Relaxed point defects in MnNd2N3 (Immm)

Each is one defect in a periodic cell, named by the atoms that it adds and removes. Nearby atoms may have rearranged, and its site needn't be the most stable one. Unless it was free, the lattice is the bulk crystal's, which may come from another functional.

One N vacancy (Mn12N35Nd24, net moment 0.7 μB), relaxed in r2SCAN:
71
Lattice="-7.0379 7.6896 0 -8.7973 -1.9223 -6.3706 -8.7973 -1.9223 6.3706" pbc="T T T"
Nd -10.549 0.008 -4.495
Nd -14.063 3.875 -4.519
N -8.798 -1.918 -4.315
N -12.342 1.93 -4.329
N -21.117 3.84 -2.055
N -17.565 -0.007 -2.045
N -14.088 0.001 -2.021
N -10.577 0.022 -2.034
N -3.511 0.015 -2.035
N -17.601 3.831 -2.033
N -10.537 3.823 -2.034
N -7.035 3.846 -2.024
Nd -15.838 -1.959 -1.859
Nd -12.321 -1.929 -1.89
Nd -8.884 -1.928 -1.936
Nd -19.366 1.916 -1.872
Nd -15.903 1.876 -1.91
Nd -12.271 1.885 -1.902
Nd -8.844 1.961 -1.904
Nd -5.209 1.976 -1.903
Nd -12.229 5.771 -1.934
Nd -8.793 5.774 -1.893
N -7.04 -0.218 -1.721
N -14.071 4.063 -1.723
Mn -17.586 -3.834 0
N -17.549 -1.927 0
N -14.116 -1.947 0
N -10.553 -1.925 0
Mn -14.112 -0.074 0
Mn -21.118 0.01 0
Mn -17.587 -0.01 0
Mn -10.542 0.004 0
Mn -3.505 0.016 0
Mn -7.036 0.32 0
N -14.089 1.834 0
N -21.152 1.927 0
N -17.603 1.905 0
N -10.554 1.923 0
N -3.501 1.941 0
N -7.027 2.011 0
Mn -14.08 3.526 0
Mn -21.123 3.833 0
Mn -17.603 3.832 0
Mn -10.56 3.843 0
Mn -7.022 3.92 0
N -10.557 5.77 0
N -7.007 5.796 0
N -7.04 -0.218 1.721
N -14.071 4.063 1.723
Nd -15.838 -1.959 1.859
Nd -12.321 -1.929 1.89
Nd -8.884 -1.928 1.936
Nd -19.366 1.916 1.872
Nd -15.903 1.876 1.91
Nd -12.271 1.885 1.902
Nd -8.844 1.961 1.904
Nd -5.209 1.976 1.903
Nd -12.229 5.771 1.934
Nd -8.793 5.774 1.893
N -17.565 -0.007 2.045
N -14.088 0.001 2.021
N -10.577 0.022 2.034
N -3.511 0.015 2.035
N -17.601 3.831 2.033
N -10.537 3.823 2.034
N -7.035 3.846 2.024
N -21.117 3.84 2.055
N -8.798 -1.918 4.315
N -12.342 1.93 4.329
Nd -10.549 0.008 4.495
Nd -14.063 3.875 4.519
